Relaxed structures from a DFT study of interstitial H near the interface of amorphous HfO2 on amorphous SiO2

They can include metastable forms and reference structures, such as a clean host or a free molecule. Learned potentials proposed many of the starting structures, and made any amorphous part.

A periodic cell (HHf40O150Si35, net moment 1 μB), relaxed in r2SCAN:
226
Lattice="11 0 0 0 11 0 0 0 24.3671" pbc="T T T"
O 7.006 3.674 0.065
Si 7.979 2.366 0.181
Hf 8.034 7.35 0.161
Hf 3.294 10.767 0.215
O 1.201 3.258 0.557
O 0.772 8.729 0.552
O 7.015 1.244 0.914
Hf 4.329 7.614 0.893
O 9.296 2.793 1.067
Hf 10.591 4.605 1.154
O 6.247 8.014 1.243
O 1.621 0.273 1.278
O 8.708 5.787 1.44
O 9.028 8.7 1.43
Hf 10.808 10.387 1.373
Hf 7.262 10.082 1.496
O 3.972 0.896 1.853
O 3.423 9.279 1.874
O 9.013 0.144 2.006
Hf 2.222 2.118 2.073
O 0.616 5.897 2.284
O 4.156 3.379 2.498
O 3.437 6.707 2.454
Hf 5.647 1.96 2.662
O 0.174 1.463 2.92
O 5.843 10.807 2.91
O 7.373 3.004 2.957
O 0.213 9.141 3.002
Hf 9.24 1.891 3.121
O 9.803 4.121 3.223
Hf 7.879 4.975 3.163
Hf 1.651 7.643 3.214
O 7.56 9.173 3.343
O 1.535 3.51 3.389
Hf 9.348 8.306 3.459
Hf 3.726 10.47 3.49
O 5.964 5.512 3.575
Hf 3.995 5.087 3.663
O 2.564 1.042 3.938
Hf 0.36 5.018 4.316
O 8.339 6.663 4.264
O 8.205 0.618 4.414
O 10.941 7.129 4.445
O 2.763 8.771 4.461
O 5.365 1.688 4.598
O 2.19 5.997 4.573
Hf 6.692 10.152 4.866
Hf 1.109 2.025 4.979
O 9.967 2.341 5.202
O 4.706 10.184 5.184
O 3.837 3.877 5.305
O 7.587 4.428 5.403
O 9.328 9.081 5.374
O 4.501 6.288 5.54
O 6.186 8.212 5.476
O 0.278 0.194 5.559
Hf 6.559 6.254 5.659
O 1.232 3.908 5.804
O 10.128 5.294 5.989
Hf 4.173 8.374 6.136
Hf 9.221 0.397 6.154
Hf 4.414 2.168 6.287
Hf 9.903 7.31 6.27
Hf 8.996 3.643 6.549
O 2.377 1.66 6.631
Hf 2.725 5.162 6.567
O 7.352 10.668 6.72
O 8.063 6.882 7.015
Hf 0.994 10.106 7.021
O 2.902 9.704 7.114
O 0.538 8.097 7.163
O 8.438 1.843 7.344
O 4.895 0.557 7.491
O 5.854 2.925 7.485
O 3.165 7.017 7.45
O 10.1 10.426 7.765
O 0.023 2.969 8.045
O 3.361 3.733 7.955
O 1.18 5.504 7.962
O 5.85 5.839 8.009
O 5.076 8.849 7.96
Hf 6.741 0.961 8.282
O 8.778 4.431 8.353
Hf 1.816 2.199 8.597
O 1.5 0.169 8.693
Hf 1.67 7.335 8.831
Hf 7.818 6.193 8.912
Hf 3.779 10.441 8.887
Hf 5.149 4.093 9.061
Hf 10.768 4.604 9.196
O 9.822 6.566 9.2
Hf 4.885 7.462 9.365
O 3.547 1.5 9.501
O 8.175 10.939 9.502
O 3.127 8.54 9.61
O 6.992 7.844 9.674
O 0.445 8.802 9.727
Hf 10.203 10.498 9.755
O 6.43 2.479 9.877
O 3.71 5.845 9.906
O 5.699 10.883 9.861
O 6.714 5.034 10.287
O 1.259 3.478 10.362
O 1.049 6.115 10.471
O 10.838 1.102 10.656
Hf 7.182 9.625 10.739
O 9.516 3.886 10.802
O 4.181 3.609 10.873
Hf 10.436 7.508 10.988
O 9.226 9.152 10.966
Hf 7.565 3.47 11.206
O 5.132 8.469 11.196
Hf 4.497 1.583 11.261
O 3.636 10.633 11.29
Hf 2.618 4.893 11.367
Hf 10.769 2.596 11.903
O 8.922 6.485 11.9
Si 4.122 9.352 12.133
O 7.457 10.812 12.295
O 2.955 1.936 12.456
O 6.261 2.151 12.454
O 8.742 2.152 12.479
O 0.471 7.583 12.626
H 7.17 4.753 12.942
O 7.252 8.205 12.905
Si 7.503 1.212 13.023
O 0.796 4.208 13
O 3.396 5.77 12.987
O 2.969 8.591 12.999
Si 8.357 7.069 13.27
O 5.166 9.837 13.332
O 0.48 1.619 13.463
Si 2.05 1.388 13.684
Si 6.126 8.716 14.004
O 2.234 10.824 13.955
O 7.625 5.838 14.107
O 5.291 7.35 14.244
Si 0.089 7.509 14.169
Si 4.278 6.059 14.307
O 9.466 7.718 14.261
Si 2.359 9.292 14.347
O 9.554 4.174 14.407
Si 0.181 4.52 14.491
O 7.5 1 14.616
O 5.078 4.657 14.585
O 0.431 6.079 14.824
O 0.959 8.671 14.874
O 2.648 2.176 14.954
Si 8.316 4.828 15.226
O 6.995 9.41 15.191
O 3.379 9.193 15.605
O 3.501 6.338 15.724
Si 7.603 10.837 15.733
O 0.605 3.751 15.845
O 7.167 3.837 15.793
Si 5.539 3.921 15.959
O 4.907 2.45 16.19
O 9.127 10.813 16.301
Si 3.368 1.978 16.369
O 8.899 5.705 16.433
O 3.219 0.471 16.881
O 0.279 1.309 16.869
O 6.679 0.251 16.986
Si 0.871 2.823 17.135
Si 3.352 9.894 17.056
O 4.963 4.777 17.222
Si 4.267 6.254 17.162
O 5.559 7.225 17.323
O 2.469 2.839 17.41
Si 9.973 0.553 17.48
O 4.734 9.657 17.809
Si 8.919 5.722 18.046
O 2.278 9.172 18.027
Si 6.13 10.323 18.173
O 9.112 1.704 18.262
O 3.232 6.669 18.33
O 0.155 3.342 18.498
O 10.269 6.444 18.524
O 7.08 9.043 18.473
O 8.713 4.238 18.621
O 7.716 6.548 18.644
Si 6.488 7.536 18.617
O 10.347 10.479 18.63
Si 9.662 3.02 19.047
Si 2.583 7.97 19.081
O 5.96 0.217 19.484
O 1.224 7.532 19.758
Si 10.686 7.161 19.907
O 5.76 7.259 20.028
Si 9.861 10.129 20.139
O 3.529 8.49 20.306
O 9.866 8.519 20.257
O 8.382 10.69 20.462
Si 6.988 0.467 20.688
O 9.624 2.861 20.667
O 7.177 2.055 20.791
O 10.479 6.107 21.124
Si 4.632 7.619 21.12
O 10.864 10.856 21.19
Si 8.313 2.839 21.626
O 3.886 6.296 21.682
O 7.762 4.31 21.989
O 6.281 10.948 22.034
O 5.375 8.475 22.299
Si 0.393 0.33 22.636
O 0.954 1.869 22.584
O 1.012 7.508 22.618
O 5.169 4.244 22.656
Si 10.655 6.561 22.673
O 2.565 4.118 22.763
Si 3.84 5.159 22.856
O 8.519 2.039 23.036
Si 6.117 9.718 23.037
O 1.701 10.29 22.952
Si 6.658 4.63 23.147
O 9.408 7.429 23.151
Si 1.952 2.798 23.491
Si 1.569 8.684 23.541
O 6.761 6.158 23.573
O 10.784 5.32 23.709
O 3.163 8.627 23.846
O 7.5 9.339 23.793
O 10.416 0.039 23.861
O 3.088 1.782 24.054
O 3.902 5.942 24.261
O 5.251 10.245 24.32

A periodic cell (HHf40O150Si35, net moment 1 μB), relaxed in r2SCAN:
226
Lattice="11 0 0 0 11 0 0 0 24.3671" pbc="T T T"
O 7.021 3.696 0.058
Hf 8.044 7.356 0.145
Si 7.978 2.381 0.179
Hf 3.306 10.767 0.226
O 0.769 8.739 0.534
O 1.194 3.263 0.556
O 7.008 1.271 0.929
Hf 4.328 7.61 0.899
O 9.294 2.81 1.068
Hf 10.598 4.627 1.155
O 6.245 8.009 1.206
O 1.624 0.273 1.255
O 9.049 8.723 1.39
Hf 10.806 10.392 1.354
O 8.716 5.848 1.503
Hf 7.263 10.086 1.479
O 3.981 0.891 1.867
O 3.42 9.279 1.896
O 9.007 0.153 1.969
Hf 2.223 2.103 2.061
O 0.66 5.878 2.282
O 4.181 3.387 2.495
O 3.459 6.711 2.477
Hf 5.658 1.958 2.668
O 0.168 1.426 2.905
O 5.837 10.776 2.923
O 7.374 3.025 2.984
O 0.216 9.14 2.985
Hf 9.237 1.894 3.096
O 9.826 4.129 3.223
Hf 7.909 4.987 3.241
Hf 1.661 7.656 3.236
O 7.54 9.105 3.283
O 1.542 3.477 3.397
Hf 9.351 8.273 3.397
Hf 3.744 10.46 3.517
Hf 4.024 5.082 3.664
O 5.988 5.504 3.665
O 2.546 1.005 3.916
O 8.175 0.59 4.347
Hf 0.403 4.998 4.325
O 8.383 6.667 4.347
O 10.947 7.12 4.404
O 2.767 8.765 4.502
O 5.332 1.66 4.592
O 2.209 5.983 4.593
Hf 6.696 10.069 4.838
Hf 1.118 1.98 4.974
O 10.007 2.323 5.157
O 4.705 10.164 5.243
O 3.901 3.871 5.299
O 9.261 9.103 5.285
O 7.673 4.431 5.464
O 6.166 8.156 5.484
O 4.469 6.299 5.588
O 0.291 0.159 5.656
O 1.29 3.865 5.814
Hf 6.547 6.2 5.77
O 10.203 5.314 6.02
Hf 9.215 0.335 6.055
Hf 9.848 7.323 6.209
Hf 4.158 8.364 6.186
Hf 4.439 2.153 6.298
O 2.415 1.593 6.609
Hf 9.129 3.623 6.583
Hf 2.787 5.157 6.569
O 7.308 10.646 6.681
O 8.415 1.831 7.142
O 8.087 6.825 7.075
O 0.482 8.104 7.096
Hf 0.856 10.157 7.246
O 2.771 9.633 7.436
O 5.95 2.843 7.491
O 4.875 0.549 7.558
O 3.278 6.951 7.582
O 9.822 10.31 7.745
O 3.455 3.673 7.878
O 0.05 3.088 8.022
O 1.264 5.564 7.97
O 5.892 5.774 7.99
O 5.102 8.72 7.954
Hf 6.794 0.961 8.195
Hf 1.882 2.286 8.496
O 8.846 4.275 8.479
O 0.854 0.529 8.709
Hf 1.667 7.48 8.733
Hf 7.822 6.058 8.959
Hf 4.088 10.315 9.004
Hf 5.209 3.928 9.128
Hf 10.884 4.678 9.223
O 9.83 6.539 9.227
Hf 4.862 7.278 9.366
O 3.294 1.238 9.493
O 8.443 1.127 9.609
O 0.439 8.99 9.604
O 6.169 10.443 9.551
O 3.187 8.419 9.733
Hf 10.094 10.818 9.731
O 6.89 7.567 9.827
O 5.992 2.22 10.017
O 3.962 5.564 10.106
O 6.912 4.614 10.157
O 1.5 3.581 10.3
O 1.103 6.312 10.432
Hf 8.04 2.919 10.542
O 9.069 9.265 10.644
O 9.897 3.743 10.868
Hf 10.431 7.686 10.878
Hf 7.059 9.345 10.973
O 10.705 0.934 11.197
O 4.019 10.66 11.219
Hf 4.142 1.808 11.345
O 5.111 8.359 11.31
Hf 2.556 5.238 11.613
Hf 0.325 2.635 11.845
O 8.932 6.657 11.813
O 3.899 3.752 12.152
Si 4.198 9.392 12.199
O 7.338 10.873 12.159
O 2.263 1.674 12.3
O 7.863 2.436 12.394
O 0.413 7.699 12.571
O 5.433 1.59 12.831
O 2.847 8.927 12.947
Si 6.987 1.198 13.003
H 4.301 3.845 13.037
O 1.015 4.406 12.969
O 7.246 8.217 12.968
O 3.358 6.196 13.149
Si 8.371 7.043 13.255
O 5.208 9.771 13.442
Si 1.755 1.411 13.845
O 0.301 2.101 13.795
O 7.668 5.839 14.063
Si 0.061 7.496 14.125
O 9.456 7.746 14.237
Si 6.191 8.718 14.156
O 1.616 10.868 14.176
O 9.601 4.149 14.321
Si 0.212 4.483 14.448
Si 2.197 9.399 14.365
Si 4.271 6.195 14.475
O 5.392 7.372 14.511
O 7.417 0.958 14.552
O 4.941 4.691 14.603
O 0.384 6.062 14.745
O 2.807 2.096 14.848
O 0.968 8.54 14.935
Si 8.35 4.811 15.122
O 7.101 9.423 15.286
O 3.337 9.373 15.506
O 7.16 3.855 15.693
Si 7.693 10.902 15.721
O 0.675 3.842 15.86
Si 5.556 3.937 15.937
O 3.487 6.407 15.884
O 4.953 2.457 16.182
O 9.249 10.94 16.199
Si 3.415 1.987 16.342
O 8.966 5.606 16.388
O 0.373 1.388 16.878
O 3.179 0.528 16.958
Si 3.404 9.945 17.009
O 6.892 0.306 17.062
Si 0.932 2.911 17.144
O 5.037 4.786 17.23
O 2.543 2.932 17.328
Si 4.266 6.221 17.3
Si 10.045 0.628 17.441
O 5.479 7.264 17.508
O 4.866 9.754 17.579
Si 8.981 5.736 17.989
O 2.434 9.107 17.989
O 9.193 1.776 18.234
Si 6.207 10.361 18.157
O 0.233 3.402 18.526
O 3.2 6.536 18.473
O 10.318 6.495 18.479
O 7.763 6.579 18.534
O 7.08 9.057 18.562
O 10.369 10.525 18.585
O 8.784 4.295 18.673
Si 6.531 7.54 18.701
Si 9.731 3.067 19.062
Si 2.636 7.94 19.102
O 5.939 0.232 19.475
O 1.232 7.658 19.775
Si 10.703 7.215 19.873
Si 9.872 10.17 20.094
O 5.901 7.2 20.151
O 9.849 8.558 20.207
O 3.644 8.467 20.272
O 8.398 10.747 20.415
Si 6.987 0.486 20.665
O 9.654 2.855 20.677
O 7.18 2.074 20.783
O 10.5 6.153 21.09
Si 4.698 7.596 21.151
O 10.88 10.871 21.161
Si 8.329 2.839 21.619
O 3.898 6.302 21.704
O 7.785 4.314 21.979
O 6.3 10.945 22.015
O 5.377 8.482 22.343
Si 0.411 0.332 22.613
O 0.981 1.87 22.573
O 5.184 4.245 22.649
O 1.032 7.505 22.617
Si 10.661 6.578 22.652
O 2.577 4.12 22.772
Si 3.856 5.155 22.868
O 1.718 10.29 22.931
O 8.514 2.041 23.036
Si 6.13 9.737 23.04
Si 6.677 4.636 23.13
O 9.412 7.448 23.127
Si 1.957 2.802 23.498
O 6.783 6.165 23.547
Si 1.577 8.692 23.533
O 10.766 5.338 23.7
O 10.432 0.046 23.837
O 7.514 9.357 23.791
O 3.17 8.636 23.861
O 3.093 1.797 24.084
O 3.919 5.931 24.277
O 5.273 10.281 24.323

A periodic cell (HHf40O150Si35, charge -1), relaxed in r2SCAN:
226
Lattice="11 0 0 0 11 0 0 0 24.3671" pbc="T T T"
O 7.03 3.669 0.121
Si 8 2.348 0.209
Hf 8.063 7.34 0.153
Hf 3.318 10.743 0.187
O 1.258 3.224 0.539
O 0.783 8.713 0.521
O 7.018 1.213 0.893
Hf 4.36 7.6 0.883
O 9.326 2.776 1.08
Hf 10.633 4.58 1.124
O 1.641 0.255 1.226
O 6.279 8.006 1.261
O 8.767 5.746 1.385
O 9.045 8.687 1.406
Hf 10.826 10.376 1.363
Hf 7.273 10.061 1.484
O 3.978 0.869 1.836
O 3.435 9.245 1.853
O 9.026 0.134 1.982
Hf 2.225 2.073 2.082
O 0.654 5.85 2.273
O 3.471 6.685 2.444
O 4.155 3.345 2.499
Hf 5.65 1.923 2.668
O 0.194 1.385 2.89
O 7.397 2.939 2.932
O 5.844 10.787 2.893
O 0.234 9.102 2.974
Hf 9.278 1.851 3.142
Hf 7.919 4.893 3.084
O 9.838 4.095 3.207
Hf 1.669 7.595 3.204
O 7.613 9.206 3.334
O 1.529 3.447 3.407
Hf 9.373 8.283 3.436
O 5.997 5.471 3.489
Hf 3.719 10.423 3.485
Hf 4.022 5.055 3.656
O 2.557 0.987 3.912
O 8.337 6.63 4.154
Hf 0.39 4.974 4.336
O 8.249 0.592 4.424
O 10.954 7.083 4.44
O 2.745 8.749 4.44
O 5.416 1.675 4.613
O 2.231 5.955 4.559
Hf 6.682 10.17 4.855
Hf 1.147 1.98 5.006
O 10.016 2.33 5.192
O 4.692 10.164 5.178
O 3.879 3.86 5.286
O 7.64 4.396 5.339
O 9.355 9.011 5.347
O 6.203 8.213 5.351
Hf 6.648 6.28 5.47
O 0.294 0.163 5.606
O 4.603 6.234 5.56
O 1.286 3.883 5.825
O 10.149 5.259 5.995
Hf 4.185 8.327 6.125
Hf 9.217 0.321 6.193
Hf 4.532 2.227 6.34
Hf 9.91 7.274 6.279
O 2.47 1.663 6.593
Hf 9.012 3.587 6.562
Hf 2.777 5.117 6.605
O 7.337 10.636 6.706
O 8.024 6.772 6.993
Hf 0.96 9.985 7.024
O 2.909 9.729 7.134
O 0.526 7.97 7.21
O 3.069 7.012 7.336
O 8.492 1.774 7.371
O 4.943 0.597 7.481
O 6.03 2.933 7.538
O 9.988 10.153 7.711
O 5.122 8.629 7.855
O 10.978 2.958 8.002
O 3.504 3.683 7.958
O 1.238 5.437 8.022
Hf 6.775 0.936 8.385
O 8.819 4.38 8.365
O 5.743 5.764 8.38
Hf 1.79 2.173 8.482
O 1.117 0.222 8.591
Hf 7.741 6.064 8.914
Hf 1.782 7.273 8.927
Hf 3.907 10.435 8.858
Hf 5.246 3.904 9.225
Hf 10.783 4.592 9.195
O 9.697 6.476 9.383
O 3.311 1.318 9.497
Hf 4.933 7.488 9.459
O 8.238 10.946 9.538
O 3.183 8.639 9.576
O 5.815 10.433 9.561
Hf 10.229 10.466 9.703
O 7.033 7.705 9.807
O 0.46 8.699 9.768
O 5.866 2.108 9.973
O 3.448 6.125 9.97
O 1.378 3.473 10.222
O 6.985 4.73 10.44
O 0.933 6.07 10.484
O 10.75 1.023 10.765
Hf 7.24 9.588 10.781
O 4.023 3.747 10.916
O 9.912 3.947 11.048
Hf 10.415 7.484 11.036
O 9.264 9.137 11.009
Hf 4.248 1.727 11.348
O 5.179 8.454 11.317
O 3.829 10.699 11.344
Hf 2.525 5.054 11.435
Hf 0.261 2.562 11.791
Hf 8.184 4.299 11.984
O 8.884 6.413 12.239
Si 4.238 9.42 12.218
O 7.235 10.947 12.161
O 2.361 1.976 12.298
O 7.981 2.438 12.446
O 0.609 7.547 12.595
O 5.471 1.767 12.886
Si 7.005 1.272 13.02
O 0.941 4.36 12.985
O 3.415 5.925 12.967
O 7.297 8.336 12.998
O 3.011 8.723 13.027
Si 8.432 7.305 13.542
O 5.196 9.868 13.479
O 0.265 1.784 13.636
H 7.293 4.509 13.692
Si 1.831 1.452 13.775
O 2.067 10.895 13.979
O 9.495 4.336 14.084
Si 0.195 7.618 14.133
O 9.658 8.158 14.143
Si 6.141 8.739 14.119
Si 4.241 6.133 14.324
O 5.303 7.372 14.305
Si 0.123 4.622 14.387
Si 2.427 9.398 14.382
O 7.396 0.958 14.569
O 4.958 4.702 14.626
O 7.823 6.417 14.727
O 0.294 6.168 14.813
O 2.682 2.24 14.879
O 1.113 8.657 14.93
Si 8.198 4.847 15.089
O 6.996 9.401 15.332
O 3.461 9.395 15.627
O 0.487 3.786 15.713
O 3.363 6.433 15.676
Si 7.555 10.894 15.748
O 7.057 3.947 15.897
Si 5.448 4.009 16.013
O 4.803 2.547 16.305
O 9.079 10.925 16.317
Si 3.259 2.086 16.377
O 9.142 5.154 16.438
O 3.005 0.599 16.924
O 0.184 1.435 16.894
O 6.657 0.334 17.015
Si 0.724 2.974 17.078
Si 4.065 6.334 17.141
Si 3.299 10.037 17.1
O 4.856 4.92 17.236
O 2.326 3.007 17.334
O 5.209 7.461 17.354
Si 9.888 0.669 17.506
Si 8.834 5.661 17.925
O 4.635 9.929 17.936
O 7.521 6.564 18
O 2.248 9.193 17.993
Si 6.104 10.432 18.215
O 9.028 1.821 18.296
O 2.965 6.605 18.289
O 10.998 3.54 18.419
O 10.061 6.545 18.503
Si 6.385 7.565 18.464
O 6.973 9.082 18.474
O 10.275 10.578 18.642
O 8.562 4.381 18.887
Si 2.482 7.969 19.042
Si 9.565 3.142 19.086
O 6.002 0.329 19.529
O 1.086 7.669 19.725
O 5.838 7.157 19.944
Si 10.563 7.22 19.871
Si 9.829 10.182 20.15
O 3.543 8.379 20.215
O 9.742 8.572 20.255
O 8.387 10.786 20.535
O 9.649 2.882 20.699
Si 6.993 0.552 20.754
O 7.17 2.14 20.879
Si 4.69 7.554 21.022
O 10.452 6.138 21.081
O 10.895 10.84 21.18
O 3.965 6.244 21.643
Si 8.355 2.883 21.68
O 7.832 4.356 22.081
O 6.275 10.985 22.077
O 5.413 8.479 22.171
Si 0.421 0.309 22.627
O 0.981 1.849 22.573
Si 10.68 6.534 22.64
O 1.038 7.479 22.592
O 2.609 4.088 22.738
O 5.211 4.21 22.688
Si 3.88 5.135 22.842
O 1.726 10.262 22.929
Si 6.13 9.686 22.996
O 8.558 2.049 23.067
O 9.434 7.389 23.148
Si 6.681 4.628 23.204
Si 2.003 2.763 23.469
Si 1.591 8.656 23.519
O 6.727 6.16 23.627
O 10.833 5.282 23.665
O 10.438 0.019 23.846
O 3.186 8.595 23.821
O 7.511 9.298 23.751
O 3.147 1.732 23.98
O 3.904 5.934 24.237
O 5.262 10.158 24.302

A periodic cell (HHf40O150Si35, charge -1), relaxed in r2SCAN:
226
Lattice="11 0 0 0 11 0 0 0 24.3671" pbc="T T T"
O 7.026 3.698 0.06
Si 7.977 2.376 0.187
Hf 8.055 7.338 0.174
Hf 3.33 10.778 0.205
O 1.241 3.244 0.561
O 0.802 8.749 0.575
O 6.993 1.266 0.909
Hf 4.336 7.616 0.897
O 9.296 2.798 1.072
O 1.652 0.279 1.215
Hf 10.598 4.601 1.157
O 6.256 7.995 1.217
O 9.048 8.712 1.399
Hf 10.818 10.434 1.4
O 8.732 5.811 1.496
Hf 7.256 10.078 1.475
O 3.975 0.897 1.867
O 3.446 9.284 1.881
O 8.978 0.147 1.964
Hf 2.202 2.08 2.098
O 0.661 5.851 2.276
O 4.161 3.385 2.503
O 3.458 6.707 2.457
Hf 5.646 1.958 2.681
O 0.142 1.326 2.828
O 5.838 10.78 2.919
O 7.375 3.002 2.981
O 0.213 9.149 2.998
Hf 9.239 1.873 3.113
O 9.83 4.099 3.225
Hf 1.651 7.647 3.217
Hf 7.921 4.964 3.266
O 7.538 9.109 3.284
O 1.48 3.412 3.422
Hf 9.348 8.277 3.408
Hf 3.743 10.45 3.513
Hf 4.038 5.091 3.664
O 6.001 5.489 3.658
O 2.522 0.977 3.933
Hf 0.397 4.982 4.327
O 8.392 6.666 4.323
O 8.187 0.577 4.358
O 10.953 7.118 4.396
O 2.778 8.748 4.467
O 5.315 1.66 4.597
O 2.206 5.97 4.563
Hf 6.693 10.065 4.842
Hf 1.15 1.958 5.068
O 10.043 2.29 5.149
O 4.704 10.157 5.233
O 3.89 3.867 5.279
O 9.268 9.105 5.291
O 7.714 4.429 5.46
O 6.165 8.145 5.461
O 4.468 6.295 5.56
O 0.321 0.139 5.743
O 1.288 3.882 5.816
Hf 6.556 6.193 5.777
O 10.211 5.321 6.021
Hf 9.24 0.294 6.065
Hf 9.88 7.328 6.221
Hf 4.15 8.356 6.169
Hf 4.435 2.164 6.325
Hf 9.184 3.593 6.607
Hf 2.777 5.164 6.553
O 2.424 1.631 6.664
O 7.308 10.629 6.682
O 8.417 1.812 7.116
O 8.1 6.84 7.053
O 0.497 8.09 7.122
O 2.786 9.653 7.416
Hf 0.861 10.161 7.377
O 4.887 0.539 7.542
O 5.944 2.838 7.524
O 3.26 6.961 7.544
O 3.464 3.691 7.834
O 9.789 10.296 7.776
O 5.898 5.801 7.938
O 5.128 8.71 7.913
O 0.036 3.115 7.993
O 1.284 5.531 8.004
Hf 6.792 0.953 8.174
O 8.805 4.255 8.474
Hf 1.944 2.357 8.636
O 0.791 0.603 8.77
Hf 1.685 7.44 8.772
Hf 7.81 6.041 8.92
Hf 4.102 10.288 9.002
Hf 5.121 3.925 9.165
Hf 10.836 4.673 9.239
O 9.797 6.532 9.228
Hf 4.913 7.295 9.335
O 3.249 1.106 9.465
O 8.401 1.172 9.612
O 0.469 9.004 9.57
O 6.181 10.439 9.554
O 3.225 8.414 9.707
O 6.928 7.56 9.82
Hf 10.048 10.87 9.755
O 3.992 5.604 10.035
O 5.898 2.223 10.062
O 6.855 4.632 10.146
O 1.303 3.574 10.334
O 1.09 6.309 10.452
Hf 7.952 2.942 10.568
O 9.074 9.259 10.614
O 9.783 3.761 10.897
Hf 10.466 7.695 10.874
Hf 7.078 9.339 10.976
O 3.984 10.622 11.234
O 10.622 0.923 11.269
Hf 4.128 1.788 11.326
O 5.149 8.347 11.29
Hf 2.719 4.922 11.47
Hf 0.177 2.645 11.93
O 9.019 6.665 11.894
O 2.212 1.765 12.249
Si 4.218 9.352 12.192
O 7.383 10.87 12.151
O 4.104 3.667 12.282
O 7.8 2.443 12.425
O 0.366 7.945 12.582
O 5.399 1.49 12.854
Si 6.958 1.166 13.009
O 1.035 4.326 12.996
O 3.403 6.064 13.032
O 7.277 8.214 12.987
O 2.924 8.803 12.985
H 4.46 3.751 13.187
Si 8.423 7.073 13.312
O 5.239 9.754 13.422
Si 1.782 1.427 13.804
O 0.27 1.964 13.829
O 7.715 5.876 14.136
Si 0.075 7.612 14.122
O 1.854 10.873 14.101
Si 6.187 8.686 14.154
O 9.636 4.161 14.27
O 9.47 7.808 14.316
Si 0.241 4.558 14.424
Si 4.262 6.141 14.371
Si 2.295 9.373 14.371
O 5.373 7.338 14.457
O 7.407 0.922 14.557
O 5.002 4.676 14.598
O 0.415 6.14 14.649
O 2.795 2.182 14.812
O 1.01 8.609 14.968
Si 8.396 4.786 15.126
O 7.064 9.392 15.319
O 3.411 9.327 15.545
O 7.191 3.853 15.721
Si 7.655 10.878 15.736
O 0.673 3.908 15.843
O 3.449 6.357 15.777
Si 5.58 3.955 15.949
O 4.933 2.491 16.213
O 9.204 10.936 16.246
Si 3.385 2.024 16.307
O 9.104 5.484 16.402
O 3.116 0.545 16.866
O 0.315 1.44 16.868
Si 3.37 9.972 17.019
O 6.833 0.311 17.057
Si 0.897 2.958 17.118
O 5.052 4.851 17.211
Si 4.205 6.25 17.209
O 2.506 2.943 17.319
O 5.347 7.371 17.447
Si 10.006 0.669 17.455
O 4.773 9.853 17.73
Si 8.951 5.742 17.978
O 2.367 9.132 17.972
O 9.152 1.826 18.241
Si 6.173 10.405 18.197
O 7.652 6.589 18.267
O 3.112 6.538 18.371
O 0.185 3.468 18.492
O 10.231 6.557 18.513
Si 6.458 7.558 18.606
O 7.028 9.074 18.561
O 10.363 10.585 18.61
O 8.736 4.355 18.768
Si 9.703 3.113 19.072
Si 2.6 7.938 19.053
O 5.963 0.293 19.509
O 1.215 7.657 19.769
Si 10.681 7.244 19.899
O 5.893 7.151 20.071
Si 9.878 10.209 20.117
O 3.644 8.43 20.207
O 9.85 8.598 20.238
O 8.403 10.777 20.437
Si 7.004 0.527 20.703
O 9.675 2.871 20.686
O 7.197 2.114 20.813
O 10.497 6.17 21.104
Si 4.71 7.579 21.092
O 10.887 10.898 21.183
Si 8.359 2.866 21.641
O 3.917 6.295 21.678
O 7.821 4.342 22.003
O 6.321 10.973 22.047
O 5.402 8.499 22.252
Si 0.417 0.336 22.643
O 0.982 1.875 22.592
O 5.205 4.249 22.636
O 1.036 7.503 22.646
Si 10.672 6.567 22.674
O 2.597 4.117 22.764
Si 3.873 5.157 22.854
O 1.717 10.284 22.938
O 8.538 2.052 23.046
Si 6.148 9.719 23.021
Si 6.689 4.646 23.139
O 9.423 7.429 23.154
Si 1.996 2.79 23.495
O 6.776 6.176 23.553
Si 1.585 8.693 23.56
O 10.784 5.31 23.697
O 3.187 8.634 23.843
O 7.523 9.327 23.776
O 10.436 0.042 23.861
O 3.151 1.767 23.997
O 3.93 5.94 24.256
O 5.29 10.235 24.316
